Relaxed structures from a DFT study of a free-standing 0.54 nm thick (111) film of RhSi (P213); 8 atomic layers, unlike faces with the top one Rh-terminated and cut 0.81 Å above the next Si layer

They can include metastable forms, forms that only their symmetry keeps from distorting, and reference structures, such as a clean host or a free molecule. Many lattices were held, and may come from another functional.

A bulk crystal (RhSi), relaxed in r2SCAN with the lattice free:
{"group": "P2_13", "cell": {"a": 4.686}, "sites": [["Rh", "4a", 0.1527, 0.8473, 0.3473], ["Si", "4a", 0.158, 0.658, 0.842]]}

A bulk crystal (RhSi), relaxed in PBEsol with the lattice free:
{"group": "P2_13", "cell": {"a": 4.673}, "sites": [["Rh", "4a", 0.1526, 0.1526, 0.1526], ["Si", "4a", 0.1579, 0.3421, 0.6579]]}

A bulk crystal (RhSi), relaxed in RPBE with the lattice free:
{"group": "P2_13", "cell": {"a": 4.738}, "sites": [["Rh", "4a", 0.1524, 0.8476, 0.3476], ["Si", "4a", 0.1582, 0.6582, 0.8418]]}

A film (8 Rh and 8 Si atoms), relaxed in PBEsol:
16
Lattice="6.6266 0 0 3.3133 5.7388 0 0 0 20.2" pbc="T T F"
Si 3.313 1.913 7.66
Rh 1.684 0.201 8.487
Rh 5.611 1.358 8.487
Rh 2.645 4.18 8.487
Si 7.659 2.533 9.106
Si 4.991 3.578 9.106
Si 7.23 5.366 9.106
Rh 3.313 1.913 10.043
Si 0 0 10.143
Rh 5.834 2.39 11.107
Rh 8.267 3.857 11.107
Rh 5.779 5.231 11.107
Si 4.445 0.48 11.862
Si 1.506 1.649 11.862
Si 3.988 3.61 11.862
Rh 0 0 12.412

A film (8 Rh and 8 Si atoms), relaxed in r2SCAN:
16
Lattice="6.6266 0 0 3.3133 5.7388 0 0 0 20.2" pbc="T T F"
Si 3.313 1.913 7.634
Rh 1.682 0.176 8.471
Rh 5.633 1.368 8.471
Rh 2.625 4.194 8.471
Si 7.671 2.529 9.108
Si 4.981 3.57 9.108
Si 7.227 5.379 9.108
Rh 3.313 1.913 10.002
Si 0 0 10.141
Rh 5.808 2.383 11.123
Rh 8.286 3.839 11.123
Rh 5.786 5.256 11.123
Si 4.448 0.468 11.878
Si 1.495 1.653 11.878
Si 3.997 3.618 11.878
Rh 0 0 12.424
